Relaxed structures: LaZnSi

In LaZnSi, every Zn atom was replaced by Cu or Ga. Each began in the structure of LaZnSi, and the atoms and the lattice relaxed within its symmetry.

LaZnSi (P-6m2), relaxed in LDA (GPAW):
{"group": "P-6m2", "cell": {"a": 4.137, "c": 4.289}, "sites": [["La", "1a", 0, 0, 0], ["Si", "1f", "2/3", "1/3", 0.5], ["Zn", "1d", "1/3", "2/3", 0.5]]}

LaZnSi (P-6m2), relaxed in revTPSS (VASP):
{"group": "P-6m2", "cell": {"a": 4.187, "c": 4.302}, "sites": [["La", "1a", 0, 0, 0], ["Si", "1f", "2/3", "1/3", 0.5], ["Zn", "1d", "1/3", "2/3", 0.5]]}

LaZnSi (P-6m2), relaxed in r2SCAN-L (VASP):
{"group": "P-6m2", "cell": {"a": 4.209, "c": 4.397}, "sites": [["La", "1a", 0, 0, 0], ["Si", "1f", "2/3", "1/3", 0.5], ["Zn", "1d", "1/3", "2/3", 0.5]]}

LaCuSi (P-6m2), relaxed in r2SCAN (our DFT code):
{"group": "P-6m2", "cell": {"a": 4.172, "c": 4.264}, "sites": [["Cu", "1d", "1/3", "2/3", 0.5], ["La", "1a", 0, 0, 0], ["Si", "1f", "2/3", "1/3", 0.5]]}

LaCuSi (P-6m2), relaxed in PBEsol (our DFT code):
{"group": "P-6m2", "cell": {"a": 4.127, "c": 4.199}, "sites": [["Cu", "1d", "1/3", "2/3", 0.5], ["La", "1a", 0, 0, 0], ["Si", "1f", "2/3", "1/3", 0.5]]}

LaCuSi (P-6m2), relaxed in LDA (GPAW):
{"group": "P-6m2", "cell": {"a": 4.083, "c": 4.196}, "sites": [["Cu", "1d", "1/3", "2/3", 0.5], ["La", "1a", 0, 0, 0], ["Si", "1f", "2/3", "1/3", 0.5]]}

LaCuSi (P-6m2), relaxed in revTPSS (VASP):
{"group": "P-6m2", "cell": {"a": 4.144, "c": 4.191}, "sites": [["Cu", "1d", "1/3", "2/3", 0.5], ["La", "1a", 0, 0, 0], ["Si", "1f", "2/3", "1/3", 0.5]]}

LaCuSi (P-6m2), relaxed in r2SCAN-L (VASP):
{"group": "P-6m2", "cell": {"a": 4.177, "c": 4.249}, "sites": [["Cu", "1d", "1/3", "2/3", 0.5], ["La", "1a", 0, 0, 0], ["Si", "1f", "2/3", "1/3", 0.5]]}

LaGaSi (P-6m2), unstable to distortion according to a learned potential, relaxed in r2SCAN (our DFT code) (doubtful: two programs disagree under PBEsol):
{"group": "P-6m2", "cell": {"a": 4.173, "c": 4.472}, "sites": [["Ga", "1d", "1/3", "2/3", 0.5], ["La", "1a", 0, 0, 0], ["Si", "1f", "2/3", "1/3", 0.5]]}

LaGaSi (P-6m2), unstable to distortion according to a learned potential, relaxed in PBEsol (our DFT code) (doubtful: two programs disagree under PBEsol):
{"group": "P-6m2", "cell": {"a": 4.161, "c": 4.337}, "sites": [["Ga", "1d", "1/3", "2/3", 0.5], ["La", "1a", 0, 0, 0], ["Si", "1f", "2/3", "1/3", 0.5]]}

LaGaSi (P-6m2), unstable to distortion according to a learned potential, relaxed in LDA (GPAW):
{"group": "P-6m2", "cell": {"a": 4.161, "c": 4.281}, "sites": [["Ga", "1d", "1/3", "2/3", 0.5], ["La", "1a", 0, 0, 0], ["Si", "1f", "2/3", "1/3", 0.5]]}

LaGaSi (P-6m2), unstable to distortion according to a learned potential, relaxed in revTPSS (VASP):
{"group": "P-6m2", "cell": {"a": 4.167, "c": 4.342}, "sites": [["Ga", "1d", "1/3", "2/3", 0.5], ["La", "1a", 0, 0, 0], ["Si", "1f", "2/3", "1/3", 0.5]]}

LaGaSi (P-6m2), unstable to distortion according to a learned potential, relaxed in r2SCAN-L (VASP):
{"group": "P-6m2", "cell": {"a": 4.171, "c": 4.446}, "sites": [["Ga", "1d", "1/3", "2/3", 0.5], ["La", "1a", 0, 0, 0], ["Si", "1f", "2/3", "1/3", 0.5]]}

LaCuSi (P-6m2), held on the lattice of LaZnSi, spin-polarized, relaxed in r2SCAN (our DFT code):
{"group": "P-6m2", "cell": {"a": 4.209, "c": 4.422}, "sites": [["Cu", "1d", "1/3", "2/3", 0.5], ["La", "1a", 0, 0, 0], ["Si", "1f", "2/3", "1/3", 0.5]]}

LaCuSi (P-6m2), held on the lattice of LaZnSi, spin-polarized, relaxed in PBEsol (our DFT code):
{"group": "P-6m2", "cell": {"a": 4.179, "c": 4.317}, "sites": [["Cu", "1d", "1/3", "2/3", 0.5], ["La", "1a", 0, 0, 0], ["Si", "1f", "2/3", "1/3", 0.5]]}

LaCuSi (P-6m2), held on the lattice of LaZnSi, spin-polarized, relaxed in LDA (GPAW):
{"group": "P-6m2", "cell": {"a": 4.137, "c": 4.289}, "sites": [["Cu", "1d", "1/3", "2/3", 0.5], ["La", "1a", 0, 0, 0], ["Si", "1f", "2/3", "1/3", 0.5]]}
